Relaxed surfaces of Zr5N3 (C2/c)

Miller indices refer to the conventional cell with roughly a = 10.9 Å, b = 5.6 Å, c = 8.4 Å, beta = 110.9°. A slab's termination, or an adsorbate's site, needn't be the most stable one. Unless it was free, the lattice is the bulk crystal's, which may come from another functional.

A (311) slab with NZr10 beyond the crystal's formula (N25Zr50), relaxed in r2SCAN:
75
Lattice="10.0619 0 0 -3.0981 9.636 0 0 0 25.5678" pbc="T T F"
Zr 0.341 3.267 7.623
Zr 2.846 1.241 7.713
N 2.458 3.458 7.68
Zr 7.693 5.029 7.732
N -0.146 5.345 7.727
Zr 5.023 6.955 7.74
Zr 2.381 8.906 7.689
Zr 7.35 1.927 8.106
Zr 4.65 3.876 8.079
Zr 2.129 5.71 8.058
Zr -0.446 7.554 8.091
Zr 6.915 9.634 8.081
N 5.915 5.497 9.04
N 3.335 7.435 9.03
N 0.76 9.388 8.992
Zr 7.159 7.164 10.018
Zr 4.985 1.305 10.147
Zr 2.388 3.27 10.086
Zr -0.24 5.19 10.096
Zr 4.5 9.112 10.084
N 7.295 1.769 10.276
N -0.677 7.4 10.296
N 6.788 9.436 10.279
Zr 1.604 7.841 10.437
Zr 2.097 0.018 10.451
Zr -0.569 1.988 10.533
Zr 6.826 3.978 10.482
Zr 4.226 5.921 10.522
N 3.238 1.73 11.54
N 0.679 3.7 11.505
N 2.722 9.41 11.58
Zr 7.079 1.511 12.501
Zr -0.806 7.204 12.529
Zr 4.393 3.429 12.609
Zr 1.809 5.254 12.64
Zr 6.645 9.127 12.575
N 9.278 1.709 12.788
N 6.693 3.71 12.784
N 4.109 5.712 12.78
Zr 1.515 2.167 12.928
Zr 4.13 0.216 13.039
Zr -1.068 3.991 12.959
Zr 3.643 7.93 12.993
Zr 6.308 5.91 13.067
N 0.086 5.69 14.028
N 7.566 7.647 13.987
N 2.645 3.721 14.063
Zr 9.16 1.5 15.046
Zr 3.893 5.433 15.035
Zr 6.56 3.443 15.086
Zr 1.227 7.403 15.117
Zr -1.377 9.216 15.131
N 4.001 0.021 15.272
N 6.092 5.652 15.292
N 3.5 7.621 15.289
Zr -1.661 6.115 15.421
Zr 6.227 0.257 15.55
Zr 3.565 2.231 15.472
Zr 0.937 4.151 15.482
Zr 5.788 7.945 15.483
N 7.471 1.924 16.528
N 6.954 9.622 16.538
N -0.534 7.669 16.576
Zr 1.196 1.711 17.51
Zr 8.736 3.544 17.489
Zr 6.036 5.493 17.462
Zr 3.373 7.422 17.487
Zr 0.672 9.503 17.477
Zr 8.363 0.465 17.827
N 3.471 2.076 17.841
Zr 5.693 2.392 17.836
N 0.867 3.963 17.888
Zr 2.984 4.153 17.945
Zr 0.479 6.18 17.855
Zr -2.155 8.151 17.879

A (311) slab with Zr5 beyond the crystal's formula (N27Zr50), relaxed in r2SCAN:
77
Lattice="10.0619 0 0 -3.0981 9.636 0 0 0 25.5678" pbc="T T F"
Zr 0.294 3.293 7.624
Zr 2.83 1.259 7.731
N 2.411 3.473 7.668
Zr 7.684 5.216 7.707
N -0.177 5.386 7.737
N 7.379 7.368 7.679
Zr 2.39 8.905 7.685
Zr 5.081 6.984 7.767
Zr 4.636 3.878 8.047
Zr 2.118 5.704 8.041
Zr 7.323 1.883 8.083
Zr -0.511 7.612 8.095
Zr 6.953 9.508 8.069
N 3.322 7.436 9.015
N 0.776 9.388 8.984
N 5.867 5.446 9.074
Zr 4.986 1.324 10.131
Zr 2.382 3.273 10.086
Zr -0.24 5.187 10.105
Zr 7.15 7.158 10.069
Zr 4.495 9.107 10.092
N 7.307 1.759 10.247
N -0.689 7.402 10.296
N 6.784 9.407 10.278
Zr 1.592 7.845 10.447
Zr 2.104 0.032 10.47
Zr -0.556 1.972 10.514
Zr 6.826 3.972 10.466
Zr 4.199 5.913 10.524
N 3.25 1.738 11.544
N 0.68 3.701 11.501
N 2.718 9.42 11.568
Zr 7.089 1.519 12.485
Zr -0.815 7.205 12.542
Zr 4.396 3.432 12.614
Zr 1.811 5.256 12.643
Zr 6.641 9.123 12.58
N 9.279 1.712 12.777
N 6.693 3.71 12.784
N 4.108 5.708 12.79
Zr 1.514 2.164 12.925
Zr 4.139 0.216 13.026
Zr -1.072 3.989 12.954
Zr 3.647 7.934 12.987
Zr 6.297 5.902 13.083
N 0.075 5.682 14.024
N 7.57 7.637 14
N 2.644 3.72 14.067
Zr 9.188 1.508 15.043
Zr 6.56 3.449 15.102
Zr 3.881 5.449 15.054
Zr 1.22 7.389 15.097
Zr -1.366 9.211 15.121
N 4.014 0.019 15.271
N 6.079 5.662 15.321
N 3.504 7.65 15.29
Zr -1.662 6.097 15.436
Zr 6.236 0.262 15.498
Zr 3.565 2.234 15.462
Zr 0.943 4.148 15.482
Zr 5.794 7.95 15.476
N 7.519 1.974 16.493
N -0.55 7.669 16.584
N 6.966 9.621 16.553
Zr 1.207 1.717 17.527
Zr 8.75 3.543 17.521
Zr 6.064 5.538 17.485
Zr 3.335 7.549 17.499
Zr 0.737 9.445 17.473
Zr 8.306 0.436 17.801
N 3.502 2.034 17.83
Zr 0.494 6.162 17.837
N 6.007 0.053 17.889
Zr 5.702 2.205 17.861
N 0.913 3.948 17.9
Zr 3.031 4.128 17.944
Zr -2.163 8.152 17.883

A (311) slab with Zr15 beyond the crystal's formula (N21Zr50), relaxed in r2SCAN:
71
Lattice="10.0619 0 0 -3.0981 9.636 0 0 0 25.5678" pbc="T T F"
Zr 2.86 1.152 7.642
Zr 0.236 3.063 7.668
Zr 7.618 5.003 7.672
Zr 5.027 6.946 7.719
Zr 2.391 8.909 7.675
Zr 2.181 5.758 8.03
Zr 10.024 0.006 8.078
Zr 7.366 1.928 8.107
Zr 4.768 3.861 8.094
Zr -0.492 7.677 8.083
N 3.338 7.429 9.037
N 0.762 9.409 9.019
N 5.937 5.499 9.077
Zr 7.181 7.152 10.02
Zr 2.376 3.295 10.076
Zr -0.229 5.198 10.067
Zr 4.493 9.099 10.102
Zr 4.987 1.307 10.155
N 7.307 1.753 10.283
N -0.682 7.418 10.298
N 6.775 9.435 10.278
Zr 1.598 7.833 10.423
Zr 2.084 0.038 10.456
Zr 6.833 3.967 10.493
Zr 4.228 5.921 10.512
Zr -0.568 1.984 10.569
N 3.24 1.731 11.53
N 0.68 3.712 11.503
N 2.708 9.406 11.582
Zr 7.079 1.509 12.511
Zr -0.807 7.204 12.519
Zr 4.391 3.422 12.607
Zr 1.802 5.255 12.644
Zr 6.651 9.126 12.582
N 9.281 1.712 12.806
N 6.693 3.71 12.784
N 4.106 5.709 12.762
Zr 1.522 2.166 12.924
Zr 4.132 0.217 13.049
Zr -1.067 3.999 12.961
Zr 3.638 7.931 12.986
Zr 6.307 5.912 13.057
N 0.085 5.689 14.038
N 7.58 7.65 13.986
N 2.645 3.709 14.065
Zr 3.892 5.437 14.998
Zr 9.158 1.5 15.056
Zr 6.553 3.454 15.075
Zr 1.241 7.383 15.112
Zr -1.371 9.224 15.145
N 4.007 0.002 15.269
N 6.079 5.667 15.284
N 3.514 7.622 15.29
Zr -1.662 6.114 15.413
Zr 6.205 0.269 15.548
Zr 3.553 2.223 15.5
Zr 0.949 4.126 15.492
Zr 5.796 7.957 15.465
N 7.45 1.922 16.49
N -0.536 7.648 16.548
N 6.95 9.628 16.53
Zr 1.143 1.663 17.538
Zr 8.618 3.559 17.474
Zr 6.021 5.493 17.461
Zr 3.363 7.414 17.49
Zr 0.718 9.38 17.485
Zr 8.359 0.474 17.849
Zr 5.768 2.418 17.896
Zr 3.088 4.358 17.9
Zr 0.464 6.269 17.926
Zr -2.164 8.148 17.892

A (311) slab with N2Zr5 beyond the crystal's formula (N29Zr50), relaxed in r2SCAN:
79
Lattice="10.0619 0 0 -3.0981 9.636 0 0 0 27.4485" pbc="T T F"
N 9.199 1.661 8.42
Zr 0.34 3.321 8.554
N 2.485 3.471 8.571
N -0.162 5.419 8.645
N 7.383 7.316 8.608
Zr 2.386 8.881 8.621
Zr 2.934 1.28 8.685
Zr 7.696 5.202 8.668
Zr 5.092 6.972 8.713
Zr 7.25 1.848 8.964
Zr 4.663 3.899 8.985
Zr 2.14 5.716 8.984
Zr -0.506 7.609 9.016
Zr 6.929 9.481 8.972
N 0.782 9.383 9.937
N 5.879 5.449 10.041
N 3.323 7.418 9.969
Zr 2.39 3.275 11.022
Zr -0.223 5.184 11.044
Zr 7.161 7.155 11.007
Zr 4.481 9.084 11.045
Zr 4.982 1.316 11.099
N 7.307 1.737 11.161
N -0.684 7.406 11.224
N 6.775 9.424 11.186
Zr 2.103 0.041 11.396
Zr 6.829 3.961 11.414
Zr 1.59 7.842 11.389
Zr -0.57 1.981 11.454
Zr 4.202 5.91 11.482
N 0.687 3.706 12.444
N 3.251 1.738 12.49
N 2.713 9.409 12.523
Zr 7.088 1.516 13.427
Zr -0.816 7.215 13.474
Zr 6.642 9.12 13.506
Zr 4.404 3.429 13.561
Zr 1.812 5.256 13.59
N 9.285 1.715 13.689
N 6.693 3.71 13.724
N 4.102 5.706 13.76
Zr 1.512 2.164 13.859
Zr -1.079 3.992 13.887
Zr 3.646 7.937 13.943
Zr 4.14 0.206 13.975
Zr 6.298 5.905 14.022
N 7.575 7.647 14.926
N 2.637 3.715 15.005
N 0.073 5.682 14.958
Zr 9.185 1.511 15.966
Zr 6.557 3.46 16.035
Zr 3.895 5.44 15.995
Zr 1.222 7.38 16.053
Zr -1.364 9.215 16.06
N 4.009 0.015 16.225
N 6.079 5.683 16.287
Zr -1.658 6.105 16.35
N 3.514 7.632 16.262
Zr 6.225 0.265 16.441
Zr 3.548 2.237 16.405
Zr 0.935 4.146 16.427
Zr 5.807 7.973 16.404
N 7.508 1.971 17.408
N 0.001 0.003 17.48
N -0.556 7.674 17.511
Zr 0.732 9.448 18.433
Zr 1.185 1.705 18.465
Zr 8.723 3.522 18.463
Zr 6.136 5.573 18.484
Zr 3.36 7.576 18.477
Zr 8.294 0.449 18.736
N 6.004 0.105 18.841
N 3.486 2.001 18.803
Zr 5.69 2.218 18.78
Zr 0.39 6.141 18.764
Zr -2.16 8.176 18.827
N 0.84 3.949 18.878
Zr 2.985 4.1 18.895
N 4.187 5.76 19.028

A (311) slab with N2Zr15 beyond the crystal's formula (N23Zr50), relaxed in r2SCAN:
73
Lattice="10.0619 0 0 -3.0981 9.636 0 0 0 25.5678" pbc="T T F"
Zr 2.842 1.13 7.639
Zr 0.218 3.213 7.67
Zr 7.699 5.053 7.725
N -0.154 5.367 7.712
Zr 5.019 6.944 7.724
Zr 2.393 8.915 7.694
Zr 2.073 5.794 8.012
Zr 7.374 1.952 8.102
Zr 4.744 3.854 8.088
Zr -0.452 7.566 8.091
Zr 6.92 9.633 8.077
N 3.336 7.428 9.03
N 0.752 9.412 9.004
N 5.913 5.502 9.052
Zr 7.163 7.154 10.03
Zr 4.994 1.312 10.147
Zr 2.378 3.278 10.057
Zr -0.221 5.185 10.098
Zr 4.493 9.107 10.097
N 7.31 1.758 10.278
N -0.683 7.403 10.304
N 6.781 9.435 10.277
Zr 2.09 0.021 10.444
Zr 1.596 7.838 10.426
Zr 6.835 3.979 10.487
Zr 4.214 5.922 10.51
Zr -0.569 1.987 10.555
N 3.239 1.734 11.515
N 0.679 3.711 11.513
N 2.716 9.412 11.58
Zr 7.082 1.513 12.509
Zr -0.807 7.203 12.535
Zr 4.396 3.426 12.593
Zr 6.648 9.124 12.584
Zr 1.807 5.252 12.654
N 9.284 1.711 12.8
N 6.693 3.71 12.784
N 4.103 5.709 12.768
Zr 1.518 2.169 12.914
Zr 4.132 0.218 13.033
Zr -1.071 3.995 12.974
Zr 3.64 7.933 12.984
Zr 6.304 5.908 13.059
N 7.572 7.645 13.988
N 2.646 3.71 14.055
N 0.086 5.687 14.053
Zr 3.894 5.433 15.012
Zr 9.173 1.499 15.058
Zr 6.552 3.442 15.081
Zr 1.235 7.4 15.123
Zr -1.37 9.219 15.142
N 4.007 0.018 15.264
N 6.076 5.662 15.29
N 3.507 7.622 15.291
Zr -1.67 6.109 15.421
Zr 6.224 0.266 15.538
Zr 3.546 2.236 15.47
Zr 0.947 4.143 15.511
Zr 5.795 7.95 15.471
N 7.473 1.919 16.516
N 6.952 9.629 16.538
N -0.526 7.645 16.564
Zr 8.642 3.566 17.48
Zr 6.012 5.469 17.466
Zr 3.368 7.424 17.49
Zr 0.678 9.491 17.477
Zr 1.251 1.627 17.556
Zr 8.368 0.477 17.844
Zr 5.687 2.368 17.843
N 3.478 2.053 17.856
Zr 3.106 4.208 17.898
Zr 0.483 6.291 17.929
Zr -2.167 8.142 17.873

A (311) slab with N2Zr5 beyond the crystal's formula (N29Zr50), relaxed in r2SCAN:
79
Lattice="10.0619 0 0 -3.0981 9.636 0 0 0 27.5049" pbc="T T F"
N 0.116 0.016 8.04
Zr 1.15 1.72 8.626
N 0.847 3.92 8.623
Zr 0.802 9.456 8.57
N 2.892 9.63 8.636
N 3.387 1.903 8.679
Zr 5.948 5.394 8.665
Zr 3.296 7.417 8.724
Zr 8.648 3.567 8.756
Zr 8.281 0.418 8.903
Zr 5.69 2.237 9.016
Zr 0.484 6.051 9.028
Zr -2.285 8.001 8.984
Zr 3.04 4.124 9.069
N -0.628 1.967 10.032
N 6.884 3.947 10.006
N 4.336 5.897 9.963
Zr 0.647 3.688 11.034
Zr 2.86 9.435 11.047
Zr 3.325 1.696 11.058
Zr 8.057 5.637 11.08
Zr 5.447 7.481 11.104
N 0.289 5.937 11.238
N -2.3 7.914 11.205
N 2.866 3.921 11.266
Zr 5.152 4.363 11.421
Zr 2.571 6.198 11.443
Zr 0.327 0.493 11.49
Zr 7.778 2.415 11.5
Zr -0.094 8.148 11.478
N 4.253 0.235 12.462
N 6.277 5.939 12.546
N 3.722 7.906 12.523
Zr 2.75 3.734 13.504
Zr 0.143 5.657 13.544
Zr 7.558 7.665 13.461
Zr 5.376 1.784 13.618
Zr 4.862 9.601 13.59
N -0.311 7.879 13.735
N 0.195 0.24 13.752
N 7.665 2.237 13.77
Zr 2.492 0.515 13.915
Zr 1.978 8.332 13.887
Zr -0.204 2.451 14.044
Zr 7.21 4.459 13.961
Zr 4.604 6.382 14.001
N 6.199 0.245 15.043
N 3.632 2.21 14.982
N 1.077 4.177 14.959
Zr 7.448 1.968 16.027
Zr -0.424 7.701 16.005
Zr -3.035 9.623 16.015
Zr 4.783 3.918 16.062
Zr 2.202 5.753 16.084
N 4.488 6.195 16.239
N -0.408 2.202 16.3
N 7.065 4.179 16.266
Zr 1.907 2.635 16.401
Zr -0.703 4.479 16.424
Zr 4.029 8.42 16.447
Zr 4.494 0.681 16.458
Zr 6.707 6.428 16.471
N 3.018 4.219 17.542
N 0.47 6.169 17.499
N -2.08 8.149 17.473
Zr 4.314 5.992 18.436
Zr -0.423 2.115 18.521
Zr 6.87 4.064 18.477
Zr 1.664 7.879 18.488
Zr 2.171 0.062 18.602
Zr -1.294 6.549 18.749
Zr 4.058 2.699 18.781
Zr 1.406 4.722 18.84
N 3.967 8.213 18.826
N 4.462 0.486 18.869
Zr 6.552 0.66 18.935
N 6.507 6.196 18.882
Zr 6.204 8.396 18.878
N 0.275 0.464 19.465

A (311) slab with Zr5 beyond the crystal's formula (N27Zr50), relaxed in r2SCAN:
77
Lattice="10.0619 0 0 -3.0981 9.636 0 0 0 27.5049" pbc="T T F"
N -2.983 9.632 8.029
Zr 1.13 1.647 8.625
Zr 0.808 9.448 8.58
N 2.905 9.612 8.647
N 3.389 1.888 8.657
Zr 8.566 3.563 8.722
Zr 5.927 5.401 8.666
Zr 3.3 7.405 8.715
Zr 8.281 0.401 8.921
Zr 5.688 2.237 9.034
Zr 0.477 6.103 9.044
Zr -2.281 7.985 9
Zr 3.124 4.106 9.067
N -0.595 2.025 9.976
N 6.887 3.955 10.018
N 4.324 5.905 9.99
Zr 3.321 1.704 11.049
Zr 0.648 3.689 11.029
Zr 8.066 5.64 11.079
Zr 5.447 7.478 11.105
Zr 2.857 9.436 11.051
N 0.292 5.95 11.25
N -2.301 7.92 11.224
N 2.873 3.918 11.275
Zr 5.158 4.36 11.423
Zr 2.564 6.185 11.442
Zr 0.333 0.491 11.484
Zr 7.789 2.414 11.486
Zr -0.101 8.15 11.488
N 4.252 0.235 12.464
N 6.281 5.938 12.546
N 3.714 7.904 12.521
Zr 2.754 3.731 13.502
Zr 7.551 7.662 13.469
Zr 5.377 1.781 13.614
Zr 0.141 5.664 13.553
Zr 4.862 9.598 13.593
N -0.313 7.882 13.746
N 0.195 0.24 13.752
N 7.667 2.234 13.759
Zr 2.492 0.518 13.912
Zr 1.977 8.335 13.891
Zr -0.197 2.454 14.036
Zr 7.213 4.452 13.952
Zr 4.6 6.385 14.003
N 6.2 0.245 15.041
N 3.64 2.212 14.984
N 1.073 4.178 14.959
Zr 7.455 1.966 16.017
Zr -0.435 7.702 16.019
Zr -3.041 9.625 16.021
Zr 4.79 3.931 16.062
Zr 2.196 5.756 16.082
N 4.481 6.198 16.229
N -0.407 2.196 16.281
N 7.062 4.166 16.255
Zr 1.907 2.638 16.4
Zr -0.712 4.476 16.426
Zr 4.497 0.68 16.454
Zr 6.706 6.427 16.476
Zr 4.033 8.412 16.456
N 3.03 4.211 17.515
N 0.467 6.161 17.487
N -2.113 8.091 17.528
Zr 4.23 6.01 18.438
Zr -0.427 2.131 18.505
Zr 6.877 4.013 18.46
Zr 1.666 7.879 18.47
Zr 2.171 0.079 18.584
Zr 4.054 2.711 18.79
Zr 1.427 4.715 18.839
Zr -1.212 6.553 18.783
N 3.965 8.228 18.847
N 4.449 0.504 18.858
Zr 6.546 0.668 18.925
Zr 6.224 8.469 18.88
N 0.275 0.484 19.475

A (311) slab with N beyond the crystal's formula (N31Zr50), relaxed in r2SCAN:
81
Lattice="10.0619 0 0 -3.0981 9.636 0 0 0 27.5049" pbc="T T F"
N 0.08 0.055 8.037
N -0.334 7.804 8.372
Zr 1.15 1.72 8.634
N 0.849 3.878 8.61
Zr 0.821 9.485 8.551
N 2.947 9.624 8.583
N 3.387 1.938 8.674
Zr 5.938 5.374 8.657
Zr 3.379 7.428 8.737
Zr 8.649 3.551 8.767
Zr 8.276 0.427 8.914
Zr -2.31 7.983 8.898
Zr 5.704 2.244 9.014
Zr 3.043 4.126 9.05
Zr 0.461 6.027 9.011
N 6.882 3.933 10.014
N 4.34 5.895 9.973
N -0.623 1.969 10.054
Zr 0.653 3.684 11.036
Zr 2.855 9.432 11.043
Zr 3.33 1.693 11.059
Zr 8.045 5.615 11.083
Zr 5.451 7.478 11.12
N 0.278 5.949 11.227
N -2.298 7.899 11.156
N 2.868 3.922 11.252
Zr 5.146 4.362 11.421
Zr 2.571 6.201 11.436
Zr 0.332 0.489 11.497
Zr 7.773 2.408 11.511
Zr -0.114 8.152 11.49
N 4.253 0.236 12.464
N 6.274 5.933 12.55
N 3.721 7.906 12.523
Zr 2.75 3.746 13.506
Zr 0.142 5.653 13.536
Zr 7.554 7.661 13.462
Zr 5.376 1.781 13.618
Zr 4.87 9.599 13.586
N -0.305 7.883 13.717
N 0.195 0.24 13.752
N 7.659 2.233 13.788
Zr 2.484 0.517 13.919
Zr 1.978 8.335 13.887
Zr -0.2 2.455 14.043
Zr 7.212 4.463 13.968
Zr 4.604 6.37 13.999
N 6.199 0.244 15.041
N 3.633 2.21 14.981
N 1.08 4.183 14.955
Zr 7.467 1.964 16.015
Zr -0.419 7.708 15.994
Zr -3.04 9.627 16.008
Zr 4.782 3.915 16.068
Zr 2.208 5.754 16.084
N -0.41 2.217 16.349
N 7.076 4.167 16.278
N 4.486 6.194 16.253
Zr 1.903 2.638 16.385
Zr -0.691 4.501 16.422
Zr 4.024 8.423 16.446
Zr 4.498 0.684 16.462
Zr 6.701 6.432 16.468
N 3.014 4.221 17.532
N 0.472 6.183 17.49
N -2.085 8.147 17.451
Zr 6.893 4.089 18.494
Zr 4.311 5.99 18.455
Zr 1.65 7.872 18.491
Zr 2.176 0.053 18.591
Zr -0.398 2.133 18.607
Zr -1.295 6.565 18.737
Zr 3.975 2.688 18.768
Zr 1.416 4.742 18.848
N 3.967 8.178 18.831
N 4.407 0.492 18.921
N 6.505 6.238 18.895
Zr 6.204 8.396 18.871
Zr 6.533 0.631 18.954
N 7.688 2.312 19.133
N 0.31 0.425 19.468

A (311) slab with NZr10 beyond the crystal's formula (N25Zr50), relaxed in r2SCAN:
75
Lattice="10.0619 0 0 -3.0981 9.636 0 0 0 25.5678" pbc="T T F"
Zr 0.28 3.271 7.629
Zr 2.852 1.262 7.701
N 2.418 3.482 7.661
Zr 7.684 5.211 7.703
N -0.176 5.4 7.728
Zr 5.156 6.97 7.686
N 7.374 7.396 7.688
Zr 2.355 8.928 7.651
Zr 4.636 3.928 8.044
Zr 2.085 5.671 8.012
Zr 7.324 1.908 8.073
Zr -0.505 7.616 8.099
Zr 6.974 9.548 8.067
N 0.76 9.398 8.984
N 5.879 5.451 9.07
Zr 4.991 1.315 10.126
Zr 2.376 3.268 10.079
Zr -0.253 5.178 10.111
Zr 7.137 7.166 10.071
Zr 4.501 9.127 10.106
N 7.298 1.771 10.238
N -0.703 7.4 10.294
N 6.785 9.408 10.271
Zr 2.11 0.04 10.47
Zr -0.563 1.978 10.524
Zr 6.827 3.985 10.477
Zr 1.549 7.859 10.501
Zr 4.239 5.872 10.561
N 3.247 1.749 11.539
N 0.684 3.7 11.503
N 2.727 9.429 11.573
Zr 7.084 1.522 12.488
Zr -0.812 7.208 12.544
Zr 4.397 3.435 12.611
Zr 1.814 5.257 12.638
Zr 6.632 9.131 12.591
N 9.285 1.71 12.771
N 6.693 3.71 12.784
N 4.101 5.711 12.797
Zr 1.511 2.164 12.93
Zr 4.136 0.213 13.024
Zr -1.072 3.986 12.957
Zr 3.656 7.926 12.976
Zr 6.302 5.899 13.08
N 0.077 5.672 14.029
N 7.561 7.628 13.995
N 2.641 3.721 14.064
Zr 9.147 1.549 15.007
Zr 3.888 5.443 15.044
Zr 6.56 3.435 15.091
Zr 1.214 7.38 15.097
Zr -1.323 9.198 15.067
N 4.027 0.02 15.274
N 6.089 5.65 15.33
N 3.503 7.649 15.297
Zr -1.666 6.105 15.442
Zr 6.249 0.255 15.497
Zr 3.577 2.243 15.457
Zr 0.949 4.152 15.489
Zr 5.787 7.929 15.461
N 7.507 1.97 16.498
N -0.534 7.659 16.584
Zr 8.751 3.493 17.524
Zr 6.063 5.513 17.495
Zr 3.315 7.508 17.501
Zr 0.731 9.44 17.469
Zr 1.239 1.749 17.556
N 3.501 2.021 17.84
N 6.012 0.025 17.88
Zr 8.23 0.451 17.882
Zr 5.702 2.21 17.865
N 0.906 3.939 17.907
Zr 3.044 4.15 17.939
Zr 0.472 6.159 17.867
Zr -2.129 8.129 17.917

A (311) slab with Zr3 beyond the crystal's formula (N27Zr48), relaxed in r2SCAN:
75
Lattice="10.0619 0 0 -3.0981 9.636 0 0 0 25.5678" pbc="T T F"
N 7.374 7.369 7.643
Zr 0.415 3.307 7.653
Zr 7.687 5.219 7.708
Zr 2.374 8.944 7.734
N 2.436 3.707 7.752
N -0.182 5.385 7.783
Zr 5.078 7.007 7.773
Zr 4.581 3.904 7.996
Zr 7.402 1.837 8.099
Zr 2.08 5.813 8.064
Zr 6.883 9.476 8.128
Zr -0.509 7.608 8.169
N 3.328 7.464 9.042
N 0.771 9.371 9.008
N 5.855 5.452 9.053
Zr 4.999 1.291 10.125
Zr 2.348 3.342 10.078
Zr -0.277 5.182 10.147
Zr 7.145 7.164 10.062
Zr 4.496 9.109 10.117
N 7.3 1.767 10.258
N -0.698 7.395 10.338
N 6.771 9.406 10.323
Zr 2.101 0.024 10.4
Zr -0.563 1.973 10.521
Zr 6.804 3.972 10.451
Zr 4.201 5.91 10.541
Zr 1.606 7.816 10.501
N 3.239 1.751 11.438
N 0.698 3.709 11.512
N 2.71 9.426 11.574
Zr 7.077 1.526 12.492
Zr 4.393 3.439 12.59
Zr -0.799 7.196 12.572
Zr 6.638 9.126 12.579
Zr 1.802 5.268 12.675
N 9.281 1.711 12.768
N 6.693 3.71 12.784
N 4.106 5.709 12.8
Zr 1.522 2.153 12.893
Zr 4.124 0.225 12.996
Zr -1.069 3.982 12.978
Zr 3.651 7.931 12.989
Zr 6.31 5.895 13.075
N 7.578 7.63 13.994
N 2.627 3.712 14.056
N 0.086 5.67 14.129
Zr 9.185 1.511 15.027
Zr 3.888 5.447 15.047
Zr 6.583 3.448 15.117
Zr -1.38 9.241 15.067
N 4.022 0.026 15.23
Zr 1.223 7.396 15.167
N 3.517 7.651 15.244
N 6.086 5.654 15.31
Zr 3.602 2.239 15.421
Zr -1.675 6.13 15.442
Zr 6.242 0.257 15.506
Zr 0.976 4.079 15.49
Zr 5.792 7.947 15.451
N 7.531 1.969 16.515
N 6.96 9.593 16.526
N -0.545 7.686 16.56
Zr 3.405 7.581 17.44
Zr 0.735 9.449 17.399
Zr 1.244 1.608 17.504
Zr 5.984 5.584 17.469
Zr 8.806 3.516 17.572
Zr 8.308 0.414 17.795
N 3.506 2.036 17.785
N 0.888 3.713 17.816
Zr -2.148 8.113 17.834
N 6.012 0.052 17.925
Zr 5.699 2.202 17.86
Zr 2.909 4.114 17.915
